Relaxed structures from a DFT study of these cases:
- an O vacancy with added N near the interface of amorphous Al2O3 on amorphous InGa3Zn2O8
- an O vacancy near the interface of amorphous Al2O3 on amorphous InGa3Zn2O8

They can include metastable forms and reference structures, such as a clean host or a free molecule. Learned potentials proposed many of the starting structures, and made any amorphous part.

A periodic cell (Al52Ga30In10NO157Zn20, charge +1), relaxed in HSE06:
270
Lattice="11 0 0 0 11 0 0 0 25.3497" pbc="T T T"
O 7.875 9.35 0.196
Ga 8.363 3.962 0.274
O 0.308 9.901 0.285
In 2.576 3.861 0.368
Zn 7.498 0.276 0.614
O 5.609 7.168 0.618
Zn 3.637 0.637 0.663
Ga 5.558 5.226 0.933
Ga 9.596 9.083 0.913
Ga 3.458 7.31 0.995
O 3.701 5.439 1.103
O 8.971 5.513 1.114
O 5.852 3.173 1.162
In 0.006 6.194 1.229
O 1.533 7.711 1.183
O 9.015 2.858 1.593
Zn 10.965 2.888 1.643
O 0.375 1.006 1.731
O 3.021 2.274 1.652
O 3.303 10.093 1.752
Zn 1.457 9.666 1.903
O 6.279 0.344 2.15
O 8.99 10.532 2.119
O 0.746 4.493 2.329
O 9.88 7.792 2.31
Ga 6.043 2.087 2.598
O 5.984 5.508 2.775
Zn 8.316 6.386 2.767
O 3.955 7.778 2.761
Ga 10.297 0.382 3.101
O 7.253 7.976 3.08
Zn 8.714 3.593 3.315
Ga 2.825 2.005 3.437
Ga 5.627 7.274 3.374
In 7.288 9.993 3.417
Ga 3.863 9.868 3.468
O 0.37 9.835 3.588
O 4.65 2.54 3.842
O 7.262 2.409 3.944
Zn 4.764 4.579 3.907
O 0.939 6.736 3.889
Ga 10.693 8.079 3.955
O 2.873 0.348 4.139
Ga 1.25 4.823 4.066
O 9.961 1.812 4.266
O 8.682 5.195 4.295
Zn 2.792 7.129 4.294
O 5.439 9.709 4.376
O 1.744 2.951 4.539
O 3.088 5.206 4.667
O 2.978 8.901 5.017
O 8.568 10.637 4.954
Zn 1.605 10.309 5.112
Ga 8.263 1.47 5.228
O 5.165 7.176 5.195
Ga 5.447 2.436 5.558
O 5.879 4.245 5.635
O 9.969 7.984 5.61
Zn 10.676 2.879 5.821
O 0.478 4.679 5.794
Ga 4.639 8.814 5.979
O 6.6 1.141 6.144
In 7.783 4.932 6.19
O 8.723 2.822 6.501
In 2.395 3.859 6.505
Zn 4.778 5.829 6.477
Zn 10.669 6.295 6.575
O 4.001 2.436 6.72
In 9.003 9.496 6.678
O 0.539 10.273 6.671
O 4.515 10.396 6.991
O 6.998 9.102 7.235
O 0.911 2.437 7.39
Ga 6.284 10.788 7.413
O 9.104 5.709 7.485
O 1.226 7.059 7.456
Zn 1.472 0.58 7.71
O 6.254 5.958 7.749
O 3.536 5.084 7.751
O 4.175 7.992 7.815
Ga 0.759 8.748 7.767
O 8.698 0.203 8.074
Ga 4.375 1.897 8.426
In 7.98 2.194 8.483
O 10.006 8.838 8.463
Zn 2.755 6.684 8.649
O 6.055 1.156 8.711
Ga 3.808 9.739 8.651
O 3.087 0.695 8.849
In 6.112 7.781 8.842
O 1.982 9.455 8.899
Ga 5.453 4.79 9.049
Ga 0.303 2.692 9.147
O 7.104 3.94 9.163
Zn 8.752 5.088 9.279
O 9.606 3.177 9.532
O 0.17 0.828 9.626
O 5.425 9.68 9.628
O 4.418 3.266 9.655
O 1.518 3.914 9.767
Ga 9.51 10.91 9.752
Ga 9.415 7.878 9.925
O 4.935 6.225 10.13
O 7.682 7.319 10.144
O 10.082 6.233 10.275
Zn 1.812 10.972 10.308
Zn 6.239 0.241 10.539
O 8.178 0.991 10.586
O 2.134 6.81 10.645
Ga 2.948 3.263 10.757
O 9.764 9.459 10.96
In 0.683 5.359 11.187
O 2.88 9.769 11.321
O 2.372 1.659 11.444
In 9.133 2.624 11.664
Ga 4.224 6.067 11.806
Zn 7.64 6.346 11.911
Ga 2.168 8.221 11.865
O 5.309 0.884 12.135
O 0.043 3.503 12.053
O 3.234 4.501 12.089
O 8.341 4.533 12.127
Zn 3.58 0.143 12.472
O 10.258 1.135 12.841
Ga 1.047 1.594 12.778
O 5.847 5.64 12.771
Ga 9.842 9.13 12.797
O 3.575 7.468 12.874
O 8.255 8.065 12.945
O 0.577 8.32 12.965
O 0.57 5.711 13.299
O 1.924 0.099 13.517
Ga 6.347 1.231 13.572
O 7.924 2.187 13.607
N 5.93 4.322 13.575
Zn 4.003 3.895 13.774
Al 0.202 4.083 13.809
Al 7.918 4.125 13.8
O 1.459 2.832 14.03
Al 0.594 7.115 14.326
Ga 7.171 8.749 14.262
O 6.652 10.5 14.276
O 9.656 10.06 14.364
O 9.603 3.953 14.525
Ga 9.524 1.032 14.596
Al 3.732 7.544 14.689
O 7.685 5.686 14.797
Al 5.872 5.609 15.007
O 4.089 5.784 14.979
O 5.757 7.648 14.975
O 3.367 9.315 15.105
Al 2.032 10.549 15.151
O 5.57 1.595 15.277
O 2.049 6.937 15.251
O 10.217 7.447 15.38
O 3.298 3.491 15.604
Al 1.551 2.557 15.832
O 0.849 4.367 15.829
Al 2.538 5.243 15.836
O 10.654 1.975 15.904
Al 8.654 6.671 15.932
Al 6.54 0.229 16.032
O 8.35 0.47 15.998
O 8.075 8.46 15.962
Al 9.928 9.173 15.95
O 0.67 9.769 16
O 2.393 1.005 16.07
Al 4.789 2.835 16.334
Al 9.996 3.742 16.316
O 5.86 4.257 16.426
O 5.698 9.839 16.661
O 8.28 3.117 16.768
Al 4.035 9.412 16.751
O 9.21 5.324 16.94
Al 6.282 8.112 16.869
O 7.013 6.464 17.133
O 4.277 7.723 17.149
Al 7.423 4.618 17.224
Al 8.342 1.53 17.395
O 2.652 5.383 17.584
Al 1.145 9.681 17.735
O 2.899 10.24 17.672
O 6.704 1.058 17.756
O 1.652 2.636 17.779
O 4.328 2.026 17.855
Al 2.704 1.065 18.003
O 10.231 9.211 18.039
O 10.463 3.567 18.168
Al 2.966 7.032 18.162
O 1.485 8.018 18.201
Al 1.323 4.392 18.372
O 0.884 0.268 18.503
O 6.847 8.482 18.532
O 9.46 1.016 18.59
Al 0.044 1.912 18.553
O 0.285 5.792 18.657
Al 9.602 5.122 18.892
Al 5.618 1.675 19.014
O 7.635 4.838 19.006
Al 7.392 6.824 18.96
Al 10.871 7.487 18.983
O 9.132 6.936 19.078
Al 9.595 10.389 19.319
O 4.663 9.276 19.66
Al 6.399 9.735 19.731
O 2.987 0.837 19.845
O 3.547 6.751 19.783
O 6.265 2.893 20.141
O 2.011 4.223 20.075
O 6.075 6.417 20.113
O 8.101 10.148 20.165
O 5.863 0.464 20.273
O 0.519 1.95 20.253
Al 1.198 0.218 20.401
Al 6.312 4.678 20.515
O 9.879 4.758 20.628
Al 4.922 7.747 20.624
O 2.08 9.602 20.58
Al 3.688 10.387 20.618
O 0.246 7.495 20.721
O 10.58 10.402 20.741
Al 3.056 5.447 20.831
Al 1.423 3.006 21.244
O 4.51 4.55 21.339
O 6.409 8.726 21.324
Al 6.769 1.681 21.508
Al 0.136 5.815 21.503
Al 1.79 8.109 21.561
O 1.891 6.21 21.917
O 3.68 8.164 21.902
Al 7.8 9.645 21.857
O 8.433 2.369 21.965
O 7.342 4.876 22.019
Al 9.022 4.215 22.081
O 1.169 0.422 22.226
O 2.789 2.494 22.3
O 0.452 3.944 22.36
O 4.03 10.932 22.376
Al 10.791 10.233 22.535
O 7.063 0.111 22.626
Al 4.285 3.369 22.632
O 9.239 9.093 22.708
O 5.752 2.414 22.795
O 9.902 5.969 22.812
Al 2.624 0.835 23.008
O 0.919 8.838 23.051
O 5.141 6.393 23.304
Al 6.706 5.766 23.411
Al 5.464 10.791 23.434
Al 9.384 7.482 23.517
Al 4.295 7.872 23.493
Al 8.866 1.787 23.586
O 10.139 0.574 23.884
O 9.375 3.61 23.962
O 7.69 7.144 23.951
O 5.511 9.116 24.026
Al 0.151 3.986 24.055
O 4.192 3.482 24.396
O 2.984 8.008 24.646
O 2.215 0.534 24.664
Al 5.809 2.545 24.724
O 7.609 1.892 24.831
O 6.755 4.616 24.813
Al 1.149 8.405 24.787
O 5.205 0.815 24.853
O 1.011 5.168 24.995
O 10.365 7.713 24.977
Al 6.677 8.185 25.004
O 0.664 2.618 25.064
Al 0.519 0.753 25.221

A periodic cell (Al52Ga30In10NO157Zn20, charge +1), relaxed in HSE06:
270
Lattice="11 0 0 0 11 0 0 0 25.3497" pbc="T T T"
O 7.869 9.341 0.195
In 2.567 3.849 0.347
Ga 8.352 3.956 0.26
O 0.307 9.891 0.276
Zn 7.489 0.267 0.61
O 5.598 7.144 0.588
Zn 3.636 0.644 0.666
Ga 5.551 5.21 0.921
Ga 9.59 9.08 0.911
Ga 3.448 7.291 0.982
O 3.693 5.421 1.095
O 8.952 5.51 1.102
O 5.849 3.17 1.153
In 10.992 6.187 1.231
O 1.526 7.7 1.179
O 9.009 2.861 1.584
Zn 10.959 2.887 1.632
O 0.366 1.005 1.719
O 3.015 2.282 1.654
O 3.293 10.106 1.757
Zn 1.453 9.657 1.897
O 8.987 10.53 2.119
O 6.279 0.348 2.151
O 0.721 4.492 2.339
O 9.873 7.789 2.311
Ga 6.047 2.091 2.593
O 3.949 7.777 2.736
O 5.983 5.51 2.76
Zn 8.305 6.397 2.754
Ga 10.296 0.386 3.096
O 7.238 7.99 3.052
Zn 8.715 3.614 3.3
Ga 5.618 7.278 3.346
Ga 2.821 2.018 3.439
In 7.285 10 3.423
Ga 3.853 9.898 3.47
O 0.368 9.839 3.584
O 4.653 2.545 3.838
O 7.27 2.422 3.933
Zn 4.758 4.582 3.887
O 0.936 6.741 3.888
Ga 10.688 8.084 3.953
O 2.856 0.365 4.148
Ga 1.246 4.831 4.069
O 9.976 1.817 4.268
O 8.682 5.214 4.285
Zn 2.792 7.14 4.269
O 5.429 9.74 4.377
O 1.749 2.965 4.548
O 3.092 5.218 4.661
O 2.964 8.913 4.995
O 8.568 10.65 4.957
Zn 1.589 10.319 5.12
Ga 8.275 1.488 5.214
O 5.159 7.205 5.166
Ga 5.454 2.457 5.554
O 5.885 4.264 5.614
O 9.971 7.999 5.61
Zn 10.673 2.905 5.842
O 0.49 4.697 5.802
Ga 4.615 8.834 5.963
O 6.613 1.17 6.143
In 7.786 4.963 6.182
Zn 4.787 5.85 6.431
O 8.728 2.843 6.488
In 2.406 3.867 6.502
Zn 10.69 6.323 6.576
O 4.015 2.452 6.723
In 9.032 9.529 6.692
O 0.539 10.273 6.693
O 4.498 10.426 6.971
O 7.019 9.153 7.249
O 0.913 2.486 7.434
Ga 6.261 10.813 7.387
O 9.125 5.715 7.476
O 1.256 7.054 7.479
Zn 1.423 0.61 7.741
O 3.584 5.083 7.736
O 6.262 6.003 7.709
O 4.168 8.03 7.778
Ga 0.775 8.741 7.797
O 8.774 0.242 8.092
Ga 4.374 1.916 8.435
O 10.01 8.783 8.445
In 7.982 2.215 8.463
Ga 3.792 9.774 8.635
O 6.059 1.164 8.707
Zn 2.811 6.692 8.667
O 3.079 0.72 8.848
In 6.098 7.815 8.817
O 1.977 9.485 8.924
Ga 5.396 4.819 8.977
O 7.065 3.965 9.101
Ga 0.312 2.757 9.201
Zn 8.703 5.11 9.245
O 9.587 3.21 9.533
O 5.394 9.701 9.628
O 0.195 0.887 9.66
O 4.418 3.28 9.661
O 1.556 3.961 9.834
Ga 9.533 10.973 9.785
Ga 9.365 7.912 9.928
O 4.808 6.266 10.028
O 7.638 7.355 10.131
Zn 1.841 0.04 10.329
O 9.941 6.241 10.384
Zn 6.23 0.249 10.539
O 8.167 1.005 10.605
O 2.056 6.879 10.618
Ga 3.003 3.323 10.832
O 9.8 9.494 10.939
In 0.644 5.438 11.149
O 2.877 9.828 11.347
O 2.4 1.717 11.507
In 9.073 2.627 11.688
Ga 4.321 6.192 11.799
Ga 2.148 8.272 11.848
Zn 7.68 6.331 11.917
O 10.946 3.591 11.977
O 5.353 0.9 12.17
O 3.498 4.507 12.156
O 8.067 4.374 12.274
Zn 3.62 0.163 12.509
O 5.898 6.134 12.72
O 10.307 1.163 12.833
Ga 1.093 1.578 12.845
Ga 9.897 9.161 12.779
O 3.496 7.507 12.881
O 8.357 8.083 12.913
O 0.599 8.341 12.98
O 0.584 5.724 13.301
O 1.975 0.121 13.578
Ga 6.38 1.164 13.637
O 7.997 2.067 13.706
Al 0.14 4.092 13.675
Zn 4.207 4.003 13.865
Al 7.94 4.031 14.018
O 1.378 2.903 14.058
Ga 7.287 8.742 14.241
Al 0.621 7.125 14.333
O 6.752 10.459 14.299
O 9.691 10.068 14.357
Al 5.971 5.954 14.49
Ga 9.531 1.01 14.599
N 6.067 3.997 14.644
O 9.658 3.973 14.564
O 7.786 5.826 14.667
Al 3.69 7.575 14.685
O 4.183 5.838 14.938
O 5.801 7.753 14.944
O 3.37 9.323 15.14
Al 2.06 10.572 15.216
O 5.474 1.344 15.292
O 2.068 6.898 15.267
O 10.274 7.473 15.406
O 3.289 3.498 15.611
O 10.67 1.953 15.912
Al 1.534 2.574 15.865
Al 2.621 5.239 15.864
Al 8.716 6.679 15.903
O 8.114 8.435 15.984
Al 9.936 9.202 15.969
O 0.675 9.806 16.035
Al 6.599 0.142 16.069
O 8.419 0.373 16.067
O 2.451 1.052 16.087
O 0.903 4.35 16.094
O 5.927 3.921 16.173
Al 4.674 2.591 16.264
Al 10.05 3.727 16.344
O 8.308 3.09 16.683
O 5.723 9.8 16.717
Al 4.055 9.41 16.783
O 9.196 5.303 16.902
Al 6.263 8.049 16.851
Al 7.432 4.589 17.139
O 6.94 6.373 17.09
O 4.28 7.712 17.136
Al 8.38 1.523 17.392
O 2.74 5.384 17.609
O 6.728 1.079 17.733
O 2.887 10.237 17.669
O 1.639 2.59 17.84
Al 1.141 9.657 17.77
O 4.316 1.971 17.885
Al 2.687 1.044 18.067
O 10.24 9.181 18.063
O 10.406 3.52 18.192
Al 2.989 7.034 18.179
O 1.491 7.988 18.201
Al 1.321 4.395 18.258
O 0.872 0.243 18.539
O 6.829 8.403 18.521
O 9.452 1.001 18.627
Al 0.036 1.897 18.608
O 0.262 5.764 18.607
O 7.599 4.769 18.939
Al 9.589 5.08 18.886
Al 7.364 6.747 18.924
Al 5.642 1.639 19.007
O 9.105 6.881 19.05
Al 10.852 7.449 18.965
Al 9.596 10.364 19.331
O 4.655 9.242 19.656
Al 6.398 9.677 19.714
O 3.549 6.747 19.805
O 2.975 0.783 19.891
O 1.979 4.225 20.037
O 6.253 2.86 20.145
O 6.066 6.368 20.105
O 8.1 10.073 20.151
O 5.904 0.424 20.252
O 0.505 1.917 20.305
Al 1.183 0.186 20.433
Al 6.281 4.636 20.513
O 9.854 4.735 20.626
Al 4.927 7.711 20.641
O 2.04 9.552 20.56
Al 3.658 10.306 20.65
O 0.225 7.446 20.704
Al 3.037 5.421 20.809
O 10.558 10.386 20.767
Al 1.426 3.016 21.224
O 4.488 4.514 21.322
O 6.4 8.687 21.323
Al 6.765 1.644 21.5
Al 0.129 5.777 21.503
Al 1.765 8.071 21.554
O 1.892 6.195 21.91
O 3.667 8.199 21.896
Al 7.791 9.61 21.851
O 8.422 2.345 21.96
O 7.32 4.85 22.009
Al 8.995 4.19 22.075
O 1.174 0.354 22.254
O 2.773 2.474 22.29
O 0.468 3.955 22.351
O 4.028 10.914 22.383
O 7.062 0.083 22.62
Al 4.274 3.336 22.618
Al 10.774 10.199 22.552
O 9.224 9.069 22.718
O 5.741 2.381 22.786
O 9.896 5.944 22.818
Al 2.621 0.821 23.009
O 0.893 8.789 23.047
O 5.13 6.401 23.24
Al 6.689 5.759 23.392
Al 5.464 10.782 23.436
Al 9.378 7.458 23.52
Al 4.287 7.876 23.482
Al 8.861 1.77 23.581
O 10.131 0.559 23.888
O 9.367 3.595 23.947
O 7.68 7.127 23.944
Al 0.14 3.992 24.042
O 5.507 9.108 24.028
O 4.186 3.468 24.381
O 2.976 7.994 24.639
O 2.218 0.542 24.671
Al 5.807 2.536 24.714
O 7.605 1.884 24.826
O 6.74 4.602 24.79
Al 1.138 8.382 24.785
O 5.208 0.805 24.858
O 1 5.166 24.995
O 10.351 7.699 24.985
Al 6.675 8.174 24.999
O 0.657 2.619 25.05
Al 0.516 0.748 25.214

A periodic cell (Al52Ga30In10NO157Zn20, net moment 1 μB), relaxed in HSE06:
270
Lattice="11 0 0 0 11 0 0 0 25.3497" pbc="T T T"
Ga 8.366 3.942 0.225
O 7.861 9.36 0.221
O 0.27 9.897 0.276
In 2.525 3.895 0.406
Zn 7.531 0.302 0.703
Zn 3.582 0.679 0.672
O 5.604 7.191 0.706
Ga 5.535 5.238 0.947
Ga 9.576 9.079 0.926
Ga 3.435 7.333 0.98
O 3.679 5.464 1.118
O 8.942 5.494 1.15
O 5.783 3.183 1.198
In 10.973 6.188 1.237
O 1.507 7.714 1.173
O 8.975 2.861 1.599
O 0.331 0.989 1.735
O 2.963 2.301 1.673
Zn 10.924 2.877 1.659
O 3.272 10.121 1.744
Zn 1.429 9.69 1.887
O 8.971 10.537 2.142
O 6.275 0.352 2.196
O 0.736 4.48 2.341
O 9.87 7.796 2.326
Ga 6.041 2.097 2.617
O 3.922 7.815 2.749
O 5.98 5.515 2.782
Zn 8.298 6.412 2.776
Ga 10.278 0.382 3.134
O 7.24 8 3.1
Zn 8.68 3.669 3.283
Ga 5.604 7.292 3.317
Ga 2.822 2.02 3.457
Ga 3.839 9.879 3.455
In 7.279 10.006 3.476
O 0.366 9.839 3.591
O 7.277 2.444 3.94
O 4.648 2.543 3.858
Zn 4.771 4.58 3.91
O 0.941 6.731 3.887
Ga 10.703 8.081 3.963
O 2.86 0.359 4.139
Ga 1.254 4.821 4.077
O 9.997 1.833 4.285
O 8.683 5.235 4.312
Zn 2.795 7.135 4.291
O 5.409 9.745 4.383
O 1.755 2.957 4.575
O 3.095 5.21 4.665
O 2.944 8.917 5.011
O 8.616 10.669 4.953
O 5.123 7.209 5.143
Zn 1.589 10.339 5.118
Ga 8.297 1.512 5.214
Ga 5.47 2.453 5.565
O 5.897 4.258 5.623
O 10.021 8.018 5.635
O 0.514 4.696 5.819
Zn 10.691 2.907 5.869
Ga 4.598 8.839 5.96
O 6.629 1.149 6.107
In 7.799 4.969 6.216
Zn 4.793 5.859 6.421
O 8.745 2.845 6.506
In 2.431 3.861 6.517
Zn 10.738 6.334 6.59
O 4.041 2.445 6.743
In 9.112 9.572 6.71
O 0.57 10.292 6.701
O 4.53 10.429 6.978
O 7.091 9.173 7.23
O 0.953 2.472 7.45
Ga 6.296 10.812 7.372
O 9.182 5.709 7.475
O 1.318 7.061 7.481
O 3.612 5.085 7.738
O 6.3 6.006 7.657
Zn 1.487 0.595 7.779
O 4.213 8.035 7.772
Ga 0.849 8.751 7.788
O 8.866 0.256 8.097
Ga 4.439 1.921 8.453
In 8.043 2.209 8.5
O 10.107 8.835 8.478
O 6.122 1.161 8.693
Zn 2.861 6.693 8.707
Ga 3.857 9.773 8.653
In 6.172 7.819 8.773
O 3.151 0.728 8.878
O 2.035 9.523 8.909
Ga 5.443 4.83 8.951
O 7.118 3.986 9.062
Ga 0.367 2.742 9.219
Zn 8.778 5.123 9.248
O 9.65 3.216 9.551
O 5.475 9.69 9.614
O 0.264 0.875 9.7
O 4.483 3.298 9.661
Ga 9.601 10.945 9.801
O 1.591 3.957 9.857
Ga 9.491 7.908 9.932
O 4.853 6.293 9.972
O 7.772 7.311 9.973
Zn 1.942 0.052 10.368
O 10.048 6.233 10.395
Zn 6.306 0.223 10.55
O 8.225 1.015 10.572
O 2.092 6.916 10.64
Ga 3.07 3.354 10.833
O 9.792 9.478 10.992
In 0.724 5.404 11.216
O 2.982 9.791 11.34
O 2.455 1.748 11.515
In 9.175 2.588 11.697
Zn 7.837 6.311 11.749
Ga 4.429 6.365 11.774
Ga 2.194 8.278 11.909
O 3.521 4.679 12.046
O 5.353 0.963 12.066
O 10.977 3.567 12.086
O 8.16 4.432 12.144
O 6.073 6.904 12.422
Zn 3.707 0.12 12.54
O 10.332 1.058 12.816
Ga 1.105 1.528 12.811
Ga 9.859 9.109 12.85
O 3.494 7.469 12.992
O 8.502 7.852 12.956
O 0.63 8.333 13.004
O 0.674 5.66 13.319
Ga 6.214 1.842 13.392
O 2.009 0.058 13.529
Ga 6.75 8.241 13.546
O 8.073 2.076 13.631
N 5.976 3.696 13.69
Al 0.175 4.069 13.85
Zn 4.086 4.129 13.784
O 6.585 10.03 13.805
Al 7.895 4.104 13.857
O 1.399 2.802 14.044
Al 0.722 7.079 14.296
O 9.725 10.029 14.438
Ga 9.469 0.947 14.58
O 9.567 4.017 14.605
O 7.562 5.636 14.796
Al 3.757 7.506 14.836
O 4.204 5.718 15.046
O 5.554 1.367 15.126
O 5.792 7.607 15.095
O 3.41 9.307 15.108
Al 2.053 10.483 15.165
O 2.107 6.832 15.299
O 10.354 7.307 15.348
Al 6.514 10.844 15.335
O 3.312 3.443 15.55
Al 5.911 5.779 15.577
Al 1.527 2.526 15.827
Al 8.801 6.521 15.768
O 8.105 0.374 15.929
O 10.59 1.913 15.881
O 0.855 4.304 15.886
Al 2.557 5.152 15.879
Al 9.98 9.019 15.948
O 0.712 9.678 16.046
O 2.351 0.969 16.058
O 8.3 8.237 16.113
Al 4.821 2.692 16.171
Al 9.889 3.574 16.389
O 5.894 4.108 16.423
O 5.781 9.803 16.529
Al 6.618 8.205 16.742
Al 4.116 9.364 16.75
O 9.069 5.191 16.94
O 8.186 2.883 16.965
O 4.116 7.655 17.031
O 6.752 6.358 17.161
Al 7.394 4.434 17.347
Al 8.063 1.222 17.483
O 2.652 5.315 17.623
O 2.958 10.208 17.647
O 4.408 1.956 17.675
O 1.644 2.581 17.779
Al 1.208 9.636 17.776
Al 2.778 1.038 17.922
O 10.283 9.135 18.114
O 10.432 3.488 18.203
Al 2.942 6.987 18.156
O 1.486 7.972 18.241
O 6.637 0.622 18.337
Al 1.281 4.348 18.353
O 9.467 0.837 18.488
Al 0.03 1.819 18.534
O 6.914 8.522 18.471
O 0.996 0.228 18.587
O 0.217 5.747 18.607
Al 7.336 6.826 18.93
Al 9.559 5.075 18.95
Al 10.841 7.454 18.96
O 7.597 4.79 19.075
O 9.084 6.877 19.074
Al 5.24 1.557 19.219
Al 9.559 10.27 19.344
Al 6.471 10.06 19.387
O 4.81 9.365 19.645
O 3.499 0.943 19.671
O 3.554 6.804 19.781
O 6.06 2.916 20.139
O 1.976 4.256 20.078
O 6.051 6.44 20.095
O 0.575 1.911 20.249
O 8.062 10.081 20.213
Al 1.081 0.165 20.478
Al 6.236 4.702 20.529
O 5.816 0.468 20.627
Al 4.999 7.84 20.629
O 2.192 9.754 20.595
O 9.868 4.714 20.676
O 0.272 7.514 20.68
Al 3.87 10.477 20.675
Al 3.032 5.504 20.826
O 10.534 10.343 20.775
Al 1.397 3.044 21.251
O 4.455 4.6 21.394
Al 6.667 1.821 21.487
Al 0.128 5.841 21.527
Al 1.815 8.16 21.532
O 6.342 8.604 21.59
O 1.884 6.261 21.922
O 3.681 8.209 21.878
Al 7.702 9.581 21.879
O 8.341 2.353 21.981
O 7.272 4.882 22.035
Al 8.961 4.226 22.149
O 1.096 0.413 22.273
O 2.769 2.454 22.26
O 0.493 3.989 22.394
O 4.003 10.94 22.479
Al 10.715 10.186 22.589
Al 4.221 3.386 22.661
O 9.186 9.064 22.711
O 7.197 0.105 22.842
O 5.708 2.45 22.847
O 9.866 6.043 22.763
Al 2.567 0.826 23.042
O 0.903 8.838 23.036
Al 6.651 5.774 23.442
O 5.084 6.406 23.423
Al 8.525 1.363 23.465
Al 9.326 7.483 23.542
Al 4.291 7.924 23.478
Al 5.465 10.816 23.513
O 10.027 0.48 23.87
O 9.32 3.784 23.946
O 7.655 7.119 24.028
Al 0.085 3.97 24.068
O 5.463 9.154 24.132
O 4.109 3.483 24.419
O 2.961 8.031 24.632
O 2.147 0.553 24.693
Al 5.764 2.588 24.771
O 6.694 4.594 24.831
Al 1.125 8.396 24.777
O 5.169 0.86 24.901
O 7.58 1.904 24.867
O 0.968 5.15 25.013
O 10.339 7.708 24.983
O 0.559 2.595 25.068
Al 6.647 8.195 25.052
Al 0.437 0.753 25.22
